Relaxed structures: P-4m2 InGaSb2(100) [zincblende (110)] on R-3m LiRhO2(10-14)

3 cells of InGaSb2(100) on 5 of LiRhO2(10-14), with [001] along [3-2-1-1]; the film is strained by +3.8% and +0.0% in the plane and −1.3% along its normal. The learned potential PET-MAD placed the film on the substrate, for up to three pairs of terminations. DFT then relaxed up to 6 Å on each side of the interface, with the rest of the substrate held and the rest of the film rigid, and the same atoms of each slab alone.

The interface (15 Ga, 15 In, 45 Li, 90 O, 45 Rh and 30 Sb atoms), relaxed in r2SCAN+rVV10:
240
Lattice="3.0343 5.8283 0 -12.1373 5.8283 0 0 0 53.76" pbc="T T F"
Rh -3.039 1.934 7.437
Rh -0.005 1.934 7.437
Rh -9.107 7.762 7.437
Rh -6.073 7.762 7.437
Rh -3.039 7.762 7.437
O -4.556 3.357 7.498
O -1.521 3.357 7.498
O 1.513 3.357 7.498
Li -9.107 4.983 7.481
Li -6.072 4.983 7.481
Li -3.038 4.983 7.481
Li -0.004 4.983 7.481
O -10.624 6.414 7.482
O -7.59 6.414 7.482
O -4.555 6.414 7.482
O -1.521 6.414 7.482
O 1.513 6.414 7.482
O -7.59 9.185 7.498
O -4.556 9.185 7.498
Li -9.107 10.811 7.481
O -3.035 2.118 9.414
O 0 2.118 9.414
O -9.103 7.946 9.414
O -6.069 7.946 9.414
O -3.035 7.946 9.414
Rh -4.552 3.495 9.538
Rh -1.518 3.495 9.538
Rh 1.516 3.495 9.538
Li -10.632 6.385 9.48
Li -7.598 6.385 9.48
Li -4.563 6.385 9.48
Li -1.529 6.385 9.48
Li 1.505 6.385 9.48
Rh -7.587 9.323 9.538
Rh -4.552 9.323 9.538
O -9.103 4.878 9.6
O -6.069 4.878 9.6
O -3.034 4.878 9.6
O 0 4.878 9.6
O -9.103 10.707 9.6
O -7.584 3.695 11.625
O -4.55 3.695 11.625
O -1.516 3.695 11.625
O 1.519 3.695 11.625
Rh -9.103 5.09 11.638
Rh -6.068 5.09 11.638
Rh -3.034 5.09 11.638
Rh 0 5.09 11.638
O -7.584 9.523 11.625
Rh -9.103 10.919 11.638
Li -3.048 2.197 11.704
Li -0.013 2.197 11.704
O -10.619 6.488 11.672
O -7.584 6.488 11.672
O -4.55 6.488 11.672
O -1.516 6.488 11.672
O 1.519 6.488 11.672
Li -9.116 8.025 11.704
Li -6.082 8.025 11.704
Li -3.048 8.025 11.704
Rh -1.517 0.844 13.729
Li -7.586 3.758 13.729
Li -4.551 3.758 13.729
Li -1.517 3.758 13.729
Li 1.517 3.758 13.729
O -9.103 5.278 13.682
O -6.069 5.278 13.682
O -3.034 5.278 13.682
O 0 5.278 13.682
Rh -10.62 6.672 13.729
Rh -7.586 6.672 13.729
Rh -4.551 6.672 13.729
Rh -1.517 6.672 13.729
Li -7.586 9.586 13.729
O -9.103 11.107 13.682
O -3.034 2.237 13.777
O 0 2.237 13.777
O -9.103 8.066 13.777
O -6.069 8.066 13.777
O -3.034 8.066 13.777
O -1.517 1.03 15.781
Rh -3.034 2.424 15.829
Rh 0 2.424 15.829
Li -9.103 5.338 15.829
Li -6.069 5.338 15.829
Li -3.034 5.338 15.829
Li 0 5.338 15.829
O -10.62 6.858 15.781
O -7.586 6.858 15.781
O -4.551 6.858 15.781
O -1.517 6.858 15.781
Rh -9.103 8.252 15.829
Rh -6.069 8.252 15.829
Rh -3.034 8.252 15.829
Li -9.103 11.166 15.829
O -7.586 3.817 15.877
O -4.551 3.817 15.877
O -1.517 3.817 15.877
O 1.517 3.817 15.877
O -7.586 9.646 15.877
Li -1.517 1.089 17.929
O -3.034 2.61 17.881
O 0 2.61 17.881
Rh -7.586 4.003 17.929
Rh -4.551 4.003 17.929
Rh -1.517 4.003 17.929
Rh 1.517 4.003 17.929
Li -10.62 6.917 17.929
Li -7.586 6.917 17.929
Li -4.551 6.917 17.929
Li -1.517 6.917 17.929
O -9.103 8.438 17.881
O -6.069 8.438 17.881
O -3.034 8.438 17.881
Rh -7.586 9.832 17.929
O -9.103 5.397 17.977
O -6.069 5.397 17.977
O -3.034 5.397 17.977
O 0 5.397 17.977
O -9.103 11.225 17.977
Li -3.042 2.638 19.986
Li 0.011 2.626 19.989
O -7.586 4.195 19.955
O -4.532 4.193 19.976
O -1.513 4.183 19.979
O 1.504 4.178 19.979
Rh -9.108 5.574 20.014
Rh -6.061 5.577 20.023
Rh -3.026 5.587 20.037
Rh 0.001 5.577 20.043
O -10.633 6.957 20.039
O -7.586 6.955 20.035
Li -9.106 8.48 20.03
Li -6.086 8.458 20.014
Li -3.016 8.476 20.018
O -7.593 10.018 19.967
Rh -9.112 11.396 20.033
O -1.519 1.139 20.095
O -4.55 6.957 20.089
O -1.501 6.969 20.079
Li -7.622 4.045 21.909
Li -1.497 4.205 22.033
O -3.05 8.562 22.037
Li 1.595 4.118 22.141
Li -4.645 4.207 22.134
O -9.107 5.74 22.065
O -6.057 5.747 22.071
O -2.984 5.8 22.086
O -0.022 5.774 22.107
Rh -10.631 7.133 22.1
Rh -7.567 7.149 22.095
Rh -4.534 7.192 22.149
Rh -1.519 7.226 22.142
O -9.097 8.516 22.069
O -6.057 8.528 22.062
Li -7.546 9.87 22.088
O -9.129 11.573 22.092
Rh -1.529 1.326 22.165
O -0.016 2.677 22.238
O -3.006 2.755 22.251
Li -9.329 5.475 24.013
Li -6.264 5.623 23.95
Li 0.257 5.595 24.122
Li -3.075 5.887 24.078
O -10.654 7.173 24.106
O -7.535 7.178 24.102
O -1.559 7.5 24.147
Li -9.025 11.238 24.138
O -1.591 1.457 24.2
O -4.503 4.42 24.249
O -4.42 7.393 24.189
Rh -3.023 2.931 24.327
O 1.561 4.079 24.253
Rh -9.09 8.527 24.321
Rh 0.04 2.765 24.393
O -7.567 9.869 24.397
Rh -6.064 3.027 24.467
O -1.389 4.338 24.548
Rh -6.08 8.5 24.628
O -7.797 4.352 24.92
Ga -4.808 4.264 26.19
Sb -1.863 3.949 26.523
Ga -7.949 5.372 26.503
Sb -5.751 6.921 26.644
Ga 0.141 2.038 26.732
Sb -9.313 7.805 26.695
In -0.637 5.83 28.524
Sb -0.823 0.418 28.59
Sb -4.745 2.621 28.558
In -8.495 9.622 28.67
Sb -8.77 4.373 28.823
In -4.399 7.762 28.96
Ga -0.083 1.85 30.811
Sb -1.369 4.226 30.786
Ga -4.038 3.752 30.863
Ga -8.123 5.863 30.915
Sb -5.41 6.067 30.924
Sb -9.513 8.137 30.86
Sb -0.759 0.514 33.054
Sb -4.804 2.457 33.054
Sb -8.85 4.399 33.054
In -0.518 5.763 33.055
In -4.564 7.705 33.055
In -8.61 9.648 33.055
Ga -0.033 1.882 35.249
Ga -4.078 3.825 35.249
Sb -1.378 4.206 35.248
Ga -8.124 5.767 35.249
Sb -5.424 6.149 35.248
Sb -9.469 8.091 35.248
Sb -0.759 0.514 37.442
Sb -4.804 2.457 37.442
Sb -8.85 4.399 37.442
In -0.518 5.763 37.443
In -4.564 7.705 37.443
In -8.61 9.648 37.443
Ga -0.033 1.882 39.636
Ga -4.078 3.825 39.636
Sb -1.378 4.206 39.636
Ga -8.124 5.767 39.636
Sb -5.424 6.149 39.636
Sb -9.469 8.091 39.636
Sb -0.759 0.514 41.829
Sb -4.804 2.457 41.829
Sb -8.85 4.399 41.829
In -0.518 5.763 41.83
In -4.564 7.705 41.83
In -8.61 9.648 41.83
Sb -1.413 4.171 44.027
Sb -5.458 6.114 44.027
Sb -9.504 8.056 44.027
Ga -0.067 1.852 44.07
Ga -4.113 3.795 44.07
Ga -8.159 5.737 44.07
In -0.32 6.163 45.651
In -4.365 8.106 45.651
In -8.411 10.049 45.651
Sb -0.691 0.688 46.397
Sb -4.737 2.63 46.397
Sb -8.783 4.573 46.397

The strained slab of P-4m2 InGaSb2(100) [zincblende (110)] alone (15 Ga, 15 In and 30 Sb atoms), relaxed in r2SCAN+rVV10:
60
Lattice="3.0343 5.8283 0 -12.1373 5.8283 0 0 0 33.6" pbc="T T F"
Sb -1.319 4.354 6.691
Sb -5.363 6.3 6.688
Sb -9.408 8.241 6.689
Ga 0.183 2.32 7.546
Ga -3.866 4.263 7.545
Ga -7.909 6.206 7.545
In -0.52 5.75 9.052
In -4.566 7.693 9.05
In -8.612 9.636 9.051
Sb -0.762 0.507 9.231
Sb -4.808 2.45 9.23
Sb -8.853 4.393 9.23
Sb -1.353 4.249 11.334
Sb -5.398 6.192 11.334
Sb -9.444 8.135 11.334
Ga -0.011 1.914 11.401
Ga -4.057 3.857 11.4
Ga -8.103 5.8 11.4
Sb -0.745 0.53 13.566
Sb -4.791 2.473 13.566
Sb -8.837 4.415 13.566
In -0.505 5.779 13.567
In -4.551 7.721 13.567
In -8.596 9.664 13.567
Ga -0.019 1.898 15.761
Ga -4.065 3.841 15.761
Sb -1.365 4.222 15.76
Ga -8.111 5.784 15.761
Sb -5.41 6.165 15.76
Sb -9.456 8.108 15.76
Sb -0.745 0.53 17.954
Sb -4.791 2.473 17.954
Sb -8.837 4.415 17.954
In -0.505 5.779 17.955
In -4.551 7.721 17.955
In -8.596 9.664 17.955
Ga -0.019 1.898 20.148
Ga -4.065 3.841 20.148
Sb -1.365 4.222 20.148
Ga -8.111 5.784 20.148
Sb -5.41 6.165 20.148
Sb -9.456 8.108 20.148
Sb -0.745 0.53 22.341
Sb -4.791 2.473 22.341
Sb -8.837 4.415 22.341
In -0.505 5.779 22.342
In -4.551 7.721 22.342
In -8.596 9.664 22.342
Sb -1.399 4.187 24.539
Sb -5.445 6.13 24.539
Sb -9.491 8.072 24.539
Ga -0.054 1.868 24.582
Ga -4.1 3.811 24.582
Ga -8.146 5.753 24.582
In -0.306 6.179 26.163
In -4.352 8.122 26.163
In -8.398 10.065 26.163
Sb -0.678 0.704 26.909
Sb -4.723 2.647 26.909
Sb -8.769 4.589 26.909

The interface (15 Ga, 15 In, 45 Li, 90 O, 45 Rh and 30 Sb atoms), relaxed in r2SCAN+rVV10:
240
Lattice="3.0343 5.8283 0 -12.1373 5.8283 0 0 0 53.76" pbc="T T F"
Rh -3.039 1.934 7.359
Rh -0.005 1.934 7.359
O -4.556 3.357 7.42
O -1.521 3.357 7.42
O 1.513 3.357 7.42
Li -9.107 4.983 7.403
Li -6.072 4.983 7.403
Li -3.038 4.983 7.403
Li -0.004 4.983 7.403
O -10.624 6.414 7.404
O -7.59 6.414 7.404
O -4.555 6.414 7.404
O -1.521 6.414 7.404
O 1.513 6.414 7.404
Rh -9.107 7.762 7.359
Rh -6.073 7.762 7.359
Rh -3.039 7.762 7.359
O -7.59 9.185 7.42
O -4.556 9.185 7.42
Li -9.107 10.811 7.403
O -3.035 2.118 9.336
O 0 2.118 9.336
O -9.103 7.946 9.336
O -6.069 7.946 9.336
O -3.035 7.946 9.336
Li -10.632 6.385 9.402
Li -7.598 6.385 9.402
Li -4.563 6.385 9.402
Li -1.529 6.385 9.402
Li 1.505 6.385 9.402
Rh -4.552 3.495 9.46
Rh -1.518 3.495 9.46
Rh 1.516 3.495 9.46
O -9.103 4.878 9.522
O -6.069 4.878 9.522
O -3.034 4.878 9.522
O 0 4.878 9.522
Rh -7.587 9.323 9.46
Rh -4.552 9.323 9.46
O -9.103 10.707 9.522
O -7.584 3.695 11.546
O -4.55 3.695 11.546
O -1.516 3.695 11.546
O 1.519 3.695 11.546
O -7.584 9.523 11.546
Li -3.048 2.197 11.626
Li -0.013 2.197 11.626
Rh -9.103 5.09 11.56
Rh -6.068 5.09 11.56
Rh -3.034 5.09 11.56
Rh 0 5.09 11.56
O -10.619 6.488 11.594
O -7.584 6.488 11.594
O -4.55 6.488 11.594
O -1.516 6.488 11.594
O 1.519 6.488 11.594
Li -9.116 8.025 11.626
Li -6.082 8.025 11.626
Li -3.048 8.025 11.626
Rh -9.103 10.919 11.56
O -9.103 5.278 13.603
O -6.069 5.278 13.603
O -3.034 5.278 13.603
O 0 5.278 13.603
O -9.103 11.107 13.603
Rh -1.517 0.844 13.651
O -3.034 2.237 13.699
O 0 2.237 13.699
Li -7.586 3.758 13.651
Li -4.551 3.758 13.651
Li -1.517 3.758 13.651
Li 1.517 3.758 13.651
Rh -10.62 6.672 13.651
Rh -7.586 6.672 13.651
Rh -4.551 6.672 13.651
Rh -1.517 6.672 13.651
O -9.103 8.066 13.699
O -6.069 8.066 13.699
O -3.034 8.066 13.699
Li -7.586 9.586 13.651
O -1.517 1.03 15.703
O -10.62 6.858 15.703
O -7.586 6.858 15.703
O -4.551 6.858 15.703
O -1.517 6.858 15.703
Rh -3.034 2.424 15.751
Rh 0 2.424 15.751
O -7.586 3.817 15.799
O -4.551 3.817 15.799
O -1.517 3.817 15.799
O 1.517 3.817 15.799
Li -9.103 5.338 15.751
Li -6.069 5.338 15.751
Li -3.034 5.338 15.751
Li 0 5.338 15.751
Rh -9.103 8.252 15.751
Rh -6.069 8.252 15.751
Rh -3.034 8.252 15.751
O -7.586 9.646 15.799
Li -9.103 11.166 15.751
O -3.034 2.61 17.803
O 0 2.61 17.803
O -9.103 8.438 17.803
O -6.069 8.438 17.803
O -3.034 8.438 17.803
Li -1.517 1.089 17.851
Rh -7.586 4.003 17.851
Rh -4.551 4.003 17.851
Rh -1.517 4.003 17.851
Rh 1.517 4.003 17.851
O -9.103 5.397 17.899
O -6.069 5.397 17.899
O -3.034 5.397 17.899
O 0 5.397 17.899
Li -10.62 6.917 17.851
Li -7.586 6.917 17.851
Li -4.551 6.917 17.851
Li -1.517 6.917 17.851
Rh -7.586 9.832 17.851
O -9.103 11.225 17.899
Li -3.031 2.607 19.877
O -7.581 4.191 19.897
O -4.533 4.189 19.895
O -1.524 4.177 19.903
O 1.507 4.183 19.898
Rh -9.108 5.575 19.941
Rh -6.06 5.579 19.933
Rh -3.025 5.584 19.948
Li -6.092 8.479 19.942
O -7.593 10.019 19.893
O -1.532 1.137 20.02
Li 0.021 2.634 19.951
Rh -0.002 5.573 19.971
O -10.629 6.959 19.979
O -7.584 6.962 19.983
O -4.54 6.972 19.958
O -1.506 6.978 20.032
Li -9.113 8.481 19.97
Li -3.029 8.487 19.961
Rh -9.115 11.402 19.955
Li -1.443 4.143 21.932
Li -7.629 4.124 22.003
Li -4.578 4.149 21.993
O -9.114 5.743 21.978
O -6.027 5.748 21.961
O -0.023 5.747 22.038
O -3.013 5.767 22
O 3 5.761 22.003
Rh -10.637 7.142 22.043
Rh -7.579 7.122 22.046
Rh -4.534 7.17 22.013
O -9.097 8.5 22.049
Li -7.604 9.913 22.034
Rh -1.537 1.327 22.098
O -0.025 2.696 22.072
Li 1.545 4.127 22.097
Rh -1.516 7.175 22.109
O -6.082 8.53 22.065
O -3.011 8.577 22.096
O -3.042 2.728 22.244
Li -6.04 5.572 23.816
Li -9.345 5.531 23.874
Li -2.928 5.727 23.982
O -4.526 7.2 24.016
Li -9.063 11.287 24.034
O -1.563 1.463 24.133
Li 0.262 5.625 24.086
O -10.642 7.236 24.067
O -7.526 7.196 24.092
O 1.562 4.144 24.164
O -1.549 7.32 24.153
O -7.553 9.959 24.193
Rh 0.026 2.808 24.309
Rh -3.061 2.854 24.33
O -7.651 4.322 24.338
Rh -9.065 8.609 24.266
Rh -6.046 8.594 24.3
O -4.629 4.25 24.369
Rh -3.113 8.62 24.388
O -1.481 4.324 24.499
In -7.55 5.598 26.2
Sb -4.719 7.784 26.39
Sb -1.749 3.958 26.513
In -4.719 4.709 26.489
In 0.444 1.914 26.687
Sb -8.936 8.111 26.729
Ga -0.672 5.93 28.322
Sb -4.829 2.613 28.531
Sb 2.094 6.126 28.467
Sb -8.876 4.483 28.604
Ga -8.477 9.769 28.715
Ga -4.403 8.146 29.041
In -0.05 1.993 30.655
Sb -1.152 4.622 30.693
In -3.882 3.978 30.804
In -8.039 6.025 30.802
Sb -9.372 8.472 30.846
Sb -5.235 6.456 30.853
Sb -0.806 0.517 32.966
Sb -4.851 2.46 32.966
Sb -8.897 4.403 32.966
Ga -0.472 5.964 32.966
Ga -4.517 7.907 32.966
Ga -8.563 9.85 32.966
In 0.054 2.074 35.16
In -3.991 4.016 35.16
Sb -1.198 4.596 35.159
In -8.037 5.959 35.16
Sb -5.244 6.539 35.159
Sb -9.289 8.482 35.159
Sb -0.806 0.517 37.354
Sb -4.851 2.46 37.354
Sb -8.897 4.403 37.354
Ga -0.472 5.964 37.354
Ga -4.517 7.907 37.354
Ga -8.563 9.85 37.354
In 0.054 2.074 39.548
In -3.991 4.016 39.548
Sb -1.198 4.596 39.547
In -8.037 5.959 39.548
Sb -5.244 6.539 39.547
Sb -9.289 8.482 39.547
Sb -0.806 0.517 41.741
Sb -4.851 2.46 41.741
Sb -8.897 4.403 41.741
Ga -0.472 5.964 41.742
Ga -4.517 7.907 41.742
Ga -8.563 9.85 41.742
Sb -1.225 4.546 43.886
Sb -5.27 6.489 43.886
Sb -9.316 8.431 43.886
In 0.021 2.012 44.033
In -4.025 3.955 44.033
In -8.071 5.897 44.033
Ga -0.283 6.353 45.562
Ga -4.329 8.296 45.562
Ga -8.374 10.239 45.562
Sb -0.767 0.633 46.404
Sb -4.813 2.576 46.404
Sb -8.859 4.518 46.404

The strained slab of P-4m2 InGaSb2(100) [zincblende (110)] alone (15 Ga, 15 In and 30 Sb atoms), relaxed in r2SCAN+rVV10:
60
Lattice="3.0343 5.8283 0 -12.1373 5.8283 0 0 0 33.6" pbc="T T F"
Sb -1.124 4.796 6.7
Sb -5.17 6.739 6.7
Sb -9.216 8.68 6.7
In 0.256 2.5 7.449
In -3.79 4.443 7.449
In -7.834 6.385 7.449
Ga -0.491 5.95 9.027
Ga -4.535 7.892 9.026
Ga -8.583 9.835 9.026
Sb -0.825 0.497 9.066
Sb -4.87 2.441 9.066
Sb -8.917 4.381 9.067
In 0.062 2.073 11.272
In -3.984 4.016 11.272
Sb -1.184 4.613 11.267
In -8.03 5.959 11.272
Sb -5.231 6.556 11.266
Sb -9.277 8.499 11.267
Sb -0.812 0.519 13.462
Sb -4.858 2.462 13.462
Sb -8.903 4.405 13.462
Ga -0.478 5.966 13.463
Ga -4.524 7.909 13.463
Ga -8.569 9.852 13.463
In 0.048 2.076 15.657
In -3.998 4.019 15.657
Sb -1.204 4.598 15.656
In -8.043 5.962 15.657
Sb -5.25 6.541 15.656
Sb -9.295 8.484 15.656
Sb -0.812 0.519 17.85
Sb -4.858 2.462 17.85
Sb -8.903 4.405 17.85
Ga -0.478 5.966 17.85
Ga -4.524 7.909 17.85
Ga -8.569 9.852 17.85
In 0.048 2.076 20.044
In -3.998 4.019 20.044
Sb -1.204 4.598 20.043
In -8.043 5.962 20.044
Sb -5.25 6.541 20.043
Sb -9.295 8.484 20.043
Sb -0.812 0.519 22.237
Sb -4.858 2.462 22.237
Sb -8.903 4.405 22.237
Ga -0.478 5.966 22.238
Ga -4.524 7.909 22.238
Ga -8.569 9.852 22.238
Sb -1.231 4.548 24.382
Sb -5.277 6.491 24.382
Sb -9.322 8.434 24.382
In 0.014 2.014 24.53
In -4.032 3.957 24.53
In -8.077 5.9 24.53
Ga -0.289 6.355 26.058
Ga -4.335 8.298 26.058
Ga -8.381 10.241 26.058
Sb -0.773 0.635 26.9
Sb -4.819 2.578 26.9
Sb -8.865 4.521 26.9
